Relaxed point defects in C15H16Mg12Br24 (P3)

Each is one defect in a periodic cell, named by the atoms that it adds and removes. Nearby atoms may have rearranged, and its site needn't be the most stable one. Unless it was free, the lattice is the bulk crystal's, which may come from another functional.

One interstitial Mg atom (Br72C45H48Mg37, charge +1, atomic moments summing to 0.4 μB), relaxed in r2SCAN+rVV10:
202
Lattice="9.9998 5.7734 0 0 11.5468 0 0 0 30.6063" pbc="T T T"
H 2.871 4.48 0.018
H 4.684 6.018 0.018
H 2.446 6.819 0.018
H 9.111 6.82 0.019
H 6.204 10.252 0.018
H 1.352 11.792 0.018
H 8.018 11.792 0.018
H 5.779 12.593 0.018
H 9.538 16.025 0.018
C 3.332 1.925 1.016
C -0.001 7.698 1.016
C 6.666 7.698 1.016
C 0.95 2.752 1.069
C 5.24 3.575 1.069
C 2.858 4.41 1.122
C 0.474 5.221 1.069
C 7.141 5.221 1.069
C 4.751 6.045 1.122
C 2.389 6.867 1.122
C 9.055 6.867 1.123
C 4.283 8.525 1.069
C 1.907 9.348 1.069
C 8.573 9.348 1.069
C 6.191 10.183 1.123
C 3.808 10.995 1.069
C 1.418 11.818 1.123
C 8.084 11.818 1.123
C 5.722 12.64 1.123
C 7.616 14.299 1.069
C 9.525 15.957 1.123
C 1.916 1.658 1.514
C 3.811 3.284 1.514
C 1.421 4.12 1.543
C 5.72 4.945 1.543
C 0.938 6.604 1.514
C 7.605 6.604 1.515
C 5.25 7.432 1.514
C 2.857 8.255 1.544
C 9.523 8.255 1.544
C 0.478 9.058 1.514
C 7.144 9.057 1.514
C 4.755 9.894 1.544
C 2.387 10.718 1.543
C 9.054 10.718 1.543
C 4.271 12.378 1.514
C 8.583 13.205 1.514
C 6.19 14.029 1.544
C 8.088 15.667 1.544
C 0 0 1.659
C 3.333 5.773 1.658
C 6.666 11.547 1.658
H 1.981 1.702 2.614
H 3.818 3.206 2.615
H 1.385 4.094 2.645
H 5.762 4.924 2.646
H 0.867 6.636 2.615
H 7.535 6.636 2.615
H 5.315 7.476 2.615
H 2.854 8.3 2.646
H 9.52 8.299 2.646
H 0.484 8.98 2.615
H 7.151 8.98 2.615
H 4.718 9.868 2.646
H 2.428 10.698 2.645
H 9.094 10.698 2.646
H 4.201 12.409 2.615
H 8.648 13.249 2.615
H 6.188 14.072 2.646
H 8.052 15.64 2.646
C 0 0 3.196
C 3.333 5.773 3.195
C 6.666 11.547 3.195
H 0.477 0.895 3.594
H 3.871 4.913 3.597
H 2.32 5.735 3.597
H 8.986 5.735 3.595
H 3.81 6.667 3.596
H 0.538 10.687 3.596
H 7.204 10.687 3.596
H 5.653 11.509 3.595
H 7.144 12.441 3.595
Br 2.207 3.817 5.979
Br 5.576 5.765 5.984
Br 2.204 7.713 5.978
Br 8.867 7.71 5.984
Br 5.54 9.59 5.98
Br 2.244 11.54 5.982
Br 8.91 11.538 5.978
Br 5.536 13.486 5.981
Br 8.871 15.366 5.976
Mg 3.329 5.769 7.421
Mg 6.663 11.54 7.421
Mg 9.995 17.315 7.422
Mg 6.662 7.692 7.47
Mg 3.33 9.616 7.462
Mg 9.995 9.616 7.462
Mg 3.329 13.466 7.465
Mg 9.996 13.466 7.458
Mg 6.663 15.39 7.463
Br 1.118 5.77 8.948
Br 1.1 9.629 8.948
Br 7.771 13.458 8.949
Br 1.101 1.912 8.954
Br 4.434 3.857 8.953
Br 7.788 5.766 8.955
Br 4.432 7.684 8.955
Br 7.767 9.632 8.955
Br 4.453 11.542 8.953
Br 2.199 3.872 12.124
Br 2.189 7.686 12.136
Br 2.198 11.504 12.121
Br 8.896 11.558 12.141
Br 5.588 13.463 12.124
Br 8.895 15.359 12.136
Br 5.557 5.774 12.165
Br 8.874 7.688 12.166
Br 5.556 9.604 12.166
Mg 3.329 13.462 13.408
Mg 3.314 5.816 13.6
Mg 3.31 9.563 13.596
Mg 9.962 9.653 13.603
Mg 6.714 11.529 13.602
Mg 6.714 15.4 13.6
Mg 9.96 17.27 13.595
Mg 6.662 7.69 13.663
Mg 9.995 13.462 13.671
Br 1.106 1.914 15.086
Br 4.445 3.849 15.089
Br 1.117 5.755 15.144
Br 7.783 5.757 15.148
Br 4.427 7.695 15.149
Br 1.114 9.629 15.142
Br 4.439 11.539 15.085
Br 7.759 13.467 15.145
Br 7.78 9.627 15.153
Mg 3.333 1.923 16.892
Br 8.886 11.545 18.648
Br 2.224 3.863 18.718
Br 5.552 5.773 18.659
Br 2.237 7.706 18.651
Br 8.902 7.706 18.659
Br 5.551 9.641 18.659
Br 2.22 11.551 18.712
Br 5.563 13.483 18.716
Br 8.884 15.418 18.651
Mg 0.004 7.711 20.134
Mg 6.669 7.709 20.129
Mg 6.705 3.899 20.198
Mg 3.352 5.835 20.197
Mg 9.952 5.773 20.196
Mg 3.35 9.585 20.196
Mg 9.954 9.646 20.195
Mg 6.705 11.522 20.194
Mg 3.338 1.941 20.379
Br 1.109 5.798 21.63
Br 1.108 9.628 21.633
Br 7.795 13.486 21.632
Br 1.081 1.939 21.667
Br 4.466 3.897 21.671
Br 7.767 5.81 21.656
Br 4.475 7.71 21.656
Br 7.77 9.615 21.654
Br 4.466 11.533 21.664
Br 2.221 3.859 24.841
Br 5.563 5.785 24.848
Br 2.227 7.712 24.841
Br 8.891 7.711 24.846
Br 5.556 9.631 24.847
Br 2.228 11.554 24.842
Br 8.895 11.553 24.841
Br 5.559 13.485 24.842
Br 8.887 15.406 24.84
Mg 0.004 0.01 26.337
Mg 3.336 1.936 26.342
Mg 0.003 3.86 26.35
Mg 3.337 5.786 26.338
Mg 0.004 7.71 26.338
Mg 6.67 7.71 26.349
Mg 6.672 11.559 26.336
Mg 6.671 3.861 26.35
Mg 3.336 9.632 26.35
Br 1.116 1.931 27.813
Br 4.443 3.866 27.812
Br 1.12 5.791 27.813
Br 7.788 5.79 27.818
Br 4.448 7.703 27.819
Br 1.11 9.639 27.812
Br 7.776 9.641 27.815
Br 4.455 11.565 27.813
Br 7.783 13.477 27.811
H 3.334 1.924 30.514
H 0 7.697 30.515
H 6.666 7.697 30.515
H 0.938 2.759 30.571
H 5.254 3.581 30.571
H 0.475 5.205 30.571
H 7.141 5.205 30.571
H 4.271 8.531 30.571
H 1.922 9.353 30.571
H 8.588 9.354 30.571
H 3.808 10.978 30.571
H 7.604 14.305 30.571

One interstitial C atom (Br72C46H48Mg36, charge +2), loosely relaxed in r2SCAN+rVV10:
202
Lattice="9.9998 5.7734 0 0 11.5468 0 0 0 30.6063" pbc="T T T"
H 8.619 9.375 0.013
H 8.129 11.785 0.011
H 1.329 11.919 0.033
C 3.651 13.115 0.049
H 9.543 16.039 0.042
H 0.901 2.829 0.061
H 2.819 4.539 0.122
H 0.475 5.241 0.064
H 4.657 6.034 0.076
H 2.413 6.824 0.09
H 9.098 6.86 0.069
C 3.805 10.852 0.809
C 5.88 12.63 0.847
C 6.223 10.157 1.036
C 4.379 12.282 0.98
C 7.63 14.327 1.038
C 3.089 2.223 1.124
C 5.209 3.594 1.073
C 7.137 5.234 1.093
C 0.002 7.725 1.069
C 6.672 7.691 1.053
C 4.286 8.49 1.057
C 1.893 9.359 1.075
C 8.572 9.367 1.115
C 8.116 11.831 1.113
C 1.414 11.86 1.135
C 9.525 15.977 1.146
C 0.896 2.827 1.164
C 2.806 4.49 1.224
C 0.456 5.266 1.168
C 4.743 6.055 1.178
C 2.373 6.894 1.192
C 9.049 6.883 1.173
C 4.776 9.883 1.444
C 6.178 14.015 1.445
C 7.14 9.062 1.531
C 2.421 10.751 1.476
C 8.568 13.231 1.531
C 5.719 4.951 1.577
C 0.922 6.648 1.613
C 7.601 6.607 1.572
C 5.256 7.439 1.565
C 2.857 8.29 1.577
C 9.485 8.273 1.63
C 0.471 9.091 1.567
C 9.029 10.74 1.621
C 6.662 11.542 1.565
C 8.08 15.683 1.564
C 0.002 0.015 1.696
C 1.834 1.702 1.657
C 3.798 3.382 1.659
C 1.382 4.177 1.672
C 3.329 5.831 1.756
H 4.157 12.523 2.039
H 4.705 9.973 2.537
H 6.139 13.927 2.54
H 7.108 9.029 2.631
H 2.591 10.765 2.565
H 8.59 13.278 2.632
H 5.767 4.899 2.678
H 7.533 6.628 2.674
H 0.856 6.7 2.711
H 5.308 7.505 2.663
H 9.464 8.314 2.729
H 2.873 8.365 2.676
H 0.483 9.031 2.666
H 9.012 10.735 2.724
H 8.034 15.632 2.664
H 1.871 1.732 2.752
H 3.812 3.337 2.754
H 1.345 4.153 2.772
C 6.501 11.612 3.091
C 0.033 11.542 3.23
C 3.34 5.845 3.285
H 5.477 11.845 3.403
H 7.138 12.368 3.543
H 9.054 5.537 3.645
H 6.753 10.667 3.565
H 0.723 10.795 3.62
H 0.324 0.948 3.666
H 3.96 5.055 3.708
H 2.345 5.727 3.707
H 3.735 6.779 3.677
Br 2.207 3.822 6.03
Br 8.866 7.713 6.037
Br 5.533 9.601 6.029
Br 2.246 11.549 6.043
Br 8.896 11.542 6.014
Br 5.536 13.498 6.026
Br 8.873 15.376 6.041
Br 5.579 5.772 6.051
Br 2.199 7.723 6.05
Mg 6.661 11.547 7.543
Mg 3.331 1.925 7.592
Mg 6.665 3.851 7.591
Mg 3.329 5.78 7.563
Mg 9.992 5.774 7.564
Mg 6.662 7.701 7.591
Mg 3.328 9.624 7.594
Mg 9.987 9.622 7.575
Mg 9.991 13.47 7.584
Br 1.102 1.923 9.023
Br 4.433 3.861 9.024
Br 1.109 5.769 9.016
Br 7.784 5.777 9.031
Br 4.438 7.696 9.031
Br 1.099 9.636 9.027
Br 7.766 9.64 9.018
Br 4.456 11.551 9.022
Br 7.767 13.46 9.019
Br 2.221 3.847 12.281
Br 5.555 5.772 12.282
Br 2.221 7.695 12.282
Br 8.888 7.697 12.282
Br 5.555 9.62 12.281
Br 2.222 11.545 12.281
Br 8.887 11.546 12.281
Br 5.556 13.471 12.282
Br 8.887 15.393 12.281
Mg 0 0 13.783
Mg 3.333 1.924 13.784
Mg 0 3.849 13.784
Mg 6.667 3.848 13.785
Mg 3.333 5.773 13.784
Mg 0 7.697 13.784
Mg 6.667 7.698 13.785
Mg 3.333 9.622 13.783
Mg 6.667 11.547 13.784
Br 1.112 1.925 15.26
Br 4.445 3.85 15.259
Br 1.111 5.775 15.259
Br 7.777 5.774 15.258
Br 4.445 7.699 15.259
Br 1.111 9.624 15.259
Br 7.779 9.624 15.261
Br 4.445 11.548 15.259
Br 7.778 13.472 15.261
Br 2.219 3.835 18.538
Br 5.554 5.76 18.539
Br 2.22 7.685 18.538
Br 8.885 7.683 18.54
Br 5.552 9.608 18.54
Br 2.218 11.533 18.54
Br 8.885 11.533 18.539
Br 5.553 13.458 18.54
Br 8.884 15.383 18.54
Mg 3.332 5.765 20.006
Mg 6.665 7.689 20.009
Mg 3.331 9.613 20.008
Mg 9.998 9.613 20.007
Mg 6.665 11.538 20.008
Mg 3.331 13.463 20.007
Mg 9.998 13.463 20.006
Mg 6.665 15.388 20.01
Mg 9.998 17.312 20.009
Br 1.112 1.923 21.521
Br 4.446 3.848 21.518
Br 1.112 5.77 21.516
Br 7.779 5.771 21.518
Br 4.445 7.694 21.519
Br 1.112 9.619 21.517
Br 7.781 9.621 21.518
Br 4.445 11.545 21.516
Br 7.78 13.469 21.52
Br 2.257 3.805 24.794
Br 5.594 5.707 24.817
Br 2.253 7.627 24.782
Br 8.944 7.643 24.817
Br 5.605 9.553 24.781
Br 2.254 11.485 24.782
Br 8.957 11.493 24.784
Br 5.613 13.424 24.774
Br 8.935 15.339 24.797
Mg 3.368 5.725 26.247
Mg 0.048 7.644 26.246
Mg 6.714 7.639 26.249
Mg 3.368 9.54 26.196
Mg 0.039 11.483 26.248
Mg 6.742 11.486 26.185
Mg 3.377 13.418 26.167
Mg 6.725 15.34 26.244
Mg 0.044 3.801 26.254
Br 4.513 11.476 27.721
Br 1.187 1.858 27.8
Br 4.483 3.768 27.789
Br 1.157 5.718 27.802
Br 7.828 5.716 27.798
Br 4.484 7.644 27.775
Br 1.169 9.572 27.776
Br 7.824 9.58 27.778
Br 7.823 13.401 27.772
H 3.625 13.037 29.574
H 3.72 10.632 30.345
H 6.141 12.619 30.387
H 6.28 10.176 30.539
H 7.668 14.354 30.541
H 5.124 3.648 30.579
H 7.14 5.239 30.595
H 0.033 7.709 30.57
H 6.672 7.668 30.554
H 4.264 8.422 30.564
H 1.869 9.324 30.58

One interstitial C atom (Br72C46H48Mg36, charge -2), relaxed in r2SCAN+rVV10:
202
Lattice="9.9998 5.7734 0 0 11.5468 0 0 0 30.6063" pbc="T T T"
H 2.436 6.801 -0.002
H 9.102 6.801 -0.002
H 5.769 12.574 -0.002
C 0.94 2.734 1.05
C 5.23 3.557 1.046
C 0.465 5.204 1.045
C 7.131 5.204 1.045
C 6.656 7.681 0.996
C 1.897 9.331 1.048
C 8.563 9.331 1.047
C 3.798 10.977 1.046
C 3.322 13.454 0.996
C 9.989 13.455 0.996
C 7.606 14.281 1.049
C 2.848 4.393 1.1
C 4.741 6.028 1.1
C 2.379 6.849 1.102
C 9.046 6.849 1.103
C 4.273 8.508 1.051
C 6.182 10.166 1.102
C 1.408 11.801 1.101
C 8.074 11.801 1.101
C 5.712 12.623 1.102
C 9.515 15.939 1.101
C 1.906 1.641 1.497
C 3.801 3.267 1.494
C 1.412 4.103 1.523
C 5.711 4.928 1.521
C 0.928 6.587 1.494
C 7.595 6.587 1.494
C 5.24 7.414 1.497
C 2.847 8.238 1.526
C 9.513 8.238 1.526
C 0.468 9.04 1.495
C 7.134 9.041 1.495
C 4.745 9.877 1.525
C 2.377 10.701 1.522
C 9.044 10.701 1.521
C 4.262 12.36 1.495
C 8.573 13.188 1.496
C 6.18 14.012 1.525
C 8.078 15.65 1.523
C 3.323 5.756 1.638
C 6.657 11.529 1.639
C 9.99 17.302 1.639
H 1.971 1.682 2.599
H 3.808 3.188 2.596
H 1.374 4.078 2.627
H 5.751 4.905 2.625
H 0.857 6.615 2.596
H 7.524 6.615 2.597
H 5.305 7.455 2.599
H 2.841 8.281 2.63
H 9.508 8.281 2.63
H 0.474 8.961 2.597
H 7.141 8.962 2.597
H 4.708 9.852 2.628
H 2.417 10.679 2.626
H 9.084 10.679 2.625
H 4.191 12.388 2.597
H 8.638 13.229 2.598
H 6.175 14.054 2.629
H 8.041 15.624 2.627
C 3.324 5.754 3.175
C 6.658 11.528 3.176
C 9.99 17.301 3.176
H 0.465 0.871 3.586
H 3.858 4.896 3.585
H 2.316 5.712 3.587
H 8.982 5.712 3.586
H 3.799 6.644 3.586
H 0.525 10.67 3.586
H 7.192 10.671 3.585
H 5.65 11.486 3.587
H 7.133 12.418 3.585
Br 2.208 3.716 5.984
Br 5.577 5.652 5.994
Br 2.195 7.602 5.997
Br 8.87 7.605 6.001
Br 5.545 9.488 5.978
Br 2.239 11.439 5.985
Br 8.908 11.434 5.993
Br 5.537 13.384 6
Br 8.869 15.262 5.992
Mg -0.001 3.737 7.518
Mg 3.335 5.658 7.491
Mg 6.661 7.58 7.524
Mg 3.331 9.511 7.509
Mg 6.662 11.437 7.49
Mg 3.334 13.359 7.525
Mg 9.993 13.362 7.534
Mg 6.665 15.28 7.543
Mg 9.996 17.203 7.495
Br 1.11 1.804 8.965
Br 4.435 3.742 8.97
Br 1.124 5.652 8.965
Br 7.788 5.659 8.969
Br 4.437 7.579 8.951
Br 1.114 9.521 8.958
Br 7.77 9.516 8.96
Br 4.452 11.425 8.955
Br 7.772 13.342 8.974
Br 5.556 5.578 12.114
Br 8.97 7.431 12.145
Br 5.594 9.362 12.129
Br 8.977 11.246 12.145
Br 9.042 15.109 12.123
Br 2.34 3.566 12.226
Br 2.315 7.418 12.156
Br 2.305 11.292 12.18
Br 5.583 13.15 12.186
Mg 6.674 7.37 13.569
Mg 0.062 7.474 13.581
Mg 3.389 9.354 13.646
Mg 0.026 11.199 13.608
Mg 6.688 11.314 13.597
Mg 0.08 3.567 13.694
Mg 3.519 5.492 13.68
Mg 3.509 13.207 13.71
Br 1.184 1.627 15.122
Br 1.217 5.516 15.107
Br 7.835 5.583 15.11
Br 1.194 9.334 15.122
Br 7.804 9.332 15.068
Br 4.509 7.472 15.156
Br 4.51 11.246 15.187
Br 7.94 13.012 15.184
Br 4.516 3.592 15.343
Mg 7.012 15.027 16.559
Br 9.543 16.448 17.977
C 8.028 15.118 18.373
Br 5.326 6.147 18.6
Br 2.009 7.941 18.588
Br 8.709 11.595 18.609
Br 5.379 13.537 18.605
Br 2.122 4.095 18.664
Br 8.78 8.13 18.702
Br 5.405 9.849 18.683
Br 2.334 11.955 18.658
Mg 9.408 13.966 19.447
Mg 6.675 4.105 19.871
Mg 3.137 6.064 20.101
Mg 9.976 6.192 20.082
Mg 6.535 7.954 20.109
Mg 3.129 9.872 20.074
Mg 3.293 2.235 20.188
Mg 9.913 9.949 20.212
Mg 6.56 11.756 20.179
Br 0.863 9.878 21.421
Br 4.448 4.135 21.549
Br 7.709 6.03 21.508
Br 4.278 7.97 21.62
Br 7.649 13.621 21.622
Br 1.055 2.21 21.684
Br 1.032 6.003 21.651
Br 7.637 9.833 21.708
Br 4.317 11.763 21.682
Br 2.225 4.022 24.816
Br 5.558 5.952 24.811
Br 2.217 7.881 24.817
Br 8.883 7.871 24.822
Br 5.543 9.793 24.831
Br 2.216 11.714 24.823
Br 8.888 11.715 24.821
Br 5.549 13.646 24.819
Br 8.884 15.569 24.806
Mg 3.336 2.1 26.272
Mg 0.002 4.026 26.274
Mg 6.667 4.023 26.265
Mg 9.996 5.942 26.267
Mg 3.333 5.951 26.261
Mg 6.666 7.873 26.278
Mg 3.328 9.797 26.286
Mg 6.667 11.722 26.266
Mg 9.998 13.645 26.261
Br 1.113 2.095 27.78
Br 4.444 4.034 27.783
Br 7.78 5.949 27.787
Br 1.118 5.954 27.784
Br 4.445 7.865 27.788
Br 1.101 9.8 27.79
Br 7.775 9.802 27.789
Br 4.448 11.729 27.792
Br 7.78 13.643 27.779
H 5.242 3.559 30.548
H 0.467 5.186 30.546
H 7.133 5.186 30.546
H 6.654 7.679 30.496
H 1.91 9.332 30.549
H 8.576 9.332 30.549
H 3.8 10.959 30.547
H 3.321 13.452 30.496
H 9.988 13.452 30.495
H 0.927 2.737 30.552
H 2.861 4.46 30.602
H 4.672 6.002 30.602
H 4.26 8.511 30.553
H 6.193 10.233 30.603
H 1.339 11.775 30.603
H 8.006 11.775 30.602
H 7.593 14.285 30.551
H 9.526 16.006 30.602

One interstitial C atom (Br72C46H48Mg36, charge +1, atomic moments summing to 0.6 μB), relaxed in r2SCAN+rVV10:
202
Lattice="9.9998 5.7734 0 0 11.5468 0 0 0 30.6063" pbc="T T T"
H 7.132 5.251 0.013
H 8.615 9.383 0.032
H 8.125 11.782 0.028
H 1.29 11.909 0.032
H 0.896 2.84 0.075
H 2.824 4.539 0.143
H 0.482 5.236 0.087
H 4.662 6.037 0.106
H 2.419 6.822 0.111
H 9.094 6.867 0.09
H 9.543 16.053 0.055
C 3.813 10.892 0.809
C 5.851 12.64 0.844
C 4.373 12.301 0.928
C 6.21 10.177 1.049
C 7.63 14.333 1.04
C 3.131 2.182 1.062
C 5.214 3.607 1.076
C 7.137 5.243 1.117
C 0.003 7.727 1.08
C 6.668 7.703 1.077
C 4.287 8.506 1.078
C 1.896 9.368 1.079
C 8.567 9.375 1.135
C 8.109 11.833 1.132
C 1.409 11.865 1.128
C 0.901 2.82 1.179
C 2.821 4.481 1.246
C 0.462 5.262 1.191
C 4.745 6.061 1.208
C 2.376 6.898 1.214
C 9.048 6.892 1.195
C 9.526 15.985 1.159
C 4.767 9.896 1.446
C 6.182 14.023 1.431
C 7.135 9.078 1.541
C 2.42 10.758 1.458
C 8.573 13.234 1.532
C 1.854 1.702 1.62
C 3.805 3.361 1.636
C 5.72 4.953 1.601
C 0.928 6.647 1.624
C 7.602 6.616 1.591
C 5.253 7.445 1.584
C 2.859 8.293 1.585
C 9.489 8.283 1.641
C 0.477 9.093 1.566
C 9.037 10.745 1.633
C 6.663 11.558 1.561
C 8.085 15.686 1.57
C 0.006 0.022 1.705
C 1.395 4.17 1.685
C 3.329 5.825 1.772
H 4.126 12.564 1.985
H 4.691 9.984 2.542
H 2.585 10.779 2.549
H 6.142 13.94 2.529
H 7.103 9.048 2.644
H 8.592 13.29 2.635
H 1.926 1.72 2.716
H 3.829 3.272 2.731
H 5.771 4.896 2.702
H 7.535 6.637 2.694
H 0.856 6.705 2.723
H 5.308 7.518 2.682
H 9.469 8.327 2.741
H 2.871 8.377 2.684
H 0.491 9.032 2.667
H 9.02 10.737 2.737
H 8.038 15.626 2.671
H 1.356 4.137 2.786
C 6.491 11.634 3.089
C 0.042 11.544 3.239
C 3.338 5.839 3.303
H 5.465 11.881 3.383
H 7.137 12.382 3.545
H 6.728 10.684 3.565
H 0.74 10.798 3.619
H 0.335 0.956 3.665
H 3.936 5.026 3.715
H 9.064 5.532 3.654
H 2.336 5.744 3.715
H 3.758 6.766 3.69
Br 8.893 11.544 6.04
Br 2.208 3.825 6.061
Br 5.574 5.775 6.077
Br 2.198 7.722 6.077
Br 8.865 7.711 6.063
Br 5.533 9.603 6.055
Br 2.242 11.551 6.071
Br 5.536 13.497 6.052
Br 8.873 15.377 6.067
Mg 6.66 11.548 7.535
Mg 3.33 1.927 7.585
Mg 6.664 3.852 7.582
Mg 3.327 5.779 7.556
Mg 9.992 5.775 7.556
Mg 6.661 7.701 7.583
Mg 3.327 9.624 7.586
Mg 9.987 9.624 7.567
Mg 9.989 13.47 7.576
Br 1.101 1.924 9.036
Br 4.434 3.861 9.037
Br 1.108 5.771 9.03
Br 7.782 5.776 9.042
Br 4.438 7.696 9.043
Br 1.099 9.635 9.04
Br 7.765 9.639 9.029
Br 4.453 11.551 9.034
Br 7.766 13.461 9.032
Br 2.221 3.846 12.284
Br 5.555 5.77 12.285
Br 2.221 7.695 12.285
Br 8.888 7.696 12.285
Br 5.555 9.619 12.284
Br 2.222 11.544 12.284
Br 8.888 11.544 12.285
Br 5.555 13.469 12.284
Br 8.887 15.392 12.284
Mg -0.001 -0.001 13.781
Mg 3.333 1.923 13.782
Mg 0 3.848 13.782
Mg 3.333 5.772 13.782
Mg 0 7.697 13.783
Mg 6.667 7.697 13.783
Mg 3.333 9.621 13.782
Mg 6.667 11.546 13.782
Mg 6.667 15.395 13.783
Br 1.112 1.925 15.259
Br 4.445 3.85 15.259
Br 1.111 5.774 15.259
Br 7.778 5.774 15.259
Br 4.445 7.698 15.259
Br 1.112 9.623 15.258
Br 7.778 9.623 15.259
Br 4.444 11.547 15.259
Br 7.778 13.471 15.26
Br 2.222 3.833 18.524
Br 5.557 5.757 18.526
Br 2.222 7.682 18.524
Br 8.888 7.68 18.526
Br 5.555 9.606 18.525
Br 2.222 11.53 18.526
Br 8.888 11.532 18.523
Br 5.556 13.455 18.526
Br 8.888 15.381 18.526
Mg 0.001 3.835 20.004
Mg 3.335 5.76 20.004
Mg 0.001 7.685 20.005
Mg 6.668 7.684 20.007
Mg 3.334 9.609 20.006
Mg 0.001 11.534 20.009
Mg 6.668 11.533 20.006
Mg 3.334 13.459 20.007
Mg 6.668 15.384 20.009
Br 1.114 1.916 21.507
Br 4.448 3.841 21.506
Br 1.115 5.763 21.501
Br 7.78 5.766 21.51
Br 4.447 7.687 21.504
Br 1.115 9.611 21.506
Br 7.783 9.612 21.503
Br 4.449 11.537 21.506
Br 7.783 13.46 21.505
Br 2.272 3.797 24.772
Br 5.61 5.711 24.787
Br 2.269 7.624 24.77
Br 8.947 7.64 24.783
Br 5.621 9.542 24.75
Br 2.27 11.485 24.76
Br 8.964 11.49 24.763
Br 5.623 13.423 24.752
Br 8.944 15.334 24.778
Mg 0.053 3.797 26.243
Mg 3.389 5.714 26.248
Mg 0.06 7.64 26.25
Mg 6.725 7.634 26.246
Mg 3.39 9.542 26.198
Mg 0.049 11.482 26.234
Mg 6.746 11.48 26.185
Mg 3.396 13.414 26.188
Mg 6.727 15.338 26.245
Br 1.176 1.862 27.747
Br 4.492 3.776 27.749
Br 1.181 9.576 27.749
Br 7.833 9.574 27.749
Br 4.531 11.463 27.678
Br 7.834 13.399 27.743
Br 1.169 5.715 27.771
Br 7.839 5.714 27.767
Br 4.5 7.64 27.753
H 3.161 12.729 29.643
H 3.736 10.643 30.349
H 6.134 12.624 30.389
C 3.629 13.172 30.505
H 7.679 14.366 30.544
H 5.137 3.682 30.585
H 0.038 7.707 30.581
H 6.668 7.677 30.577
H 4.269 8.433 30.583
H 1.874 9.319 30.584
H 6.269 10.193 30.551
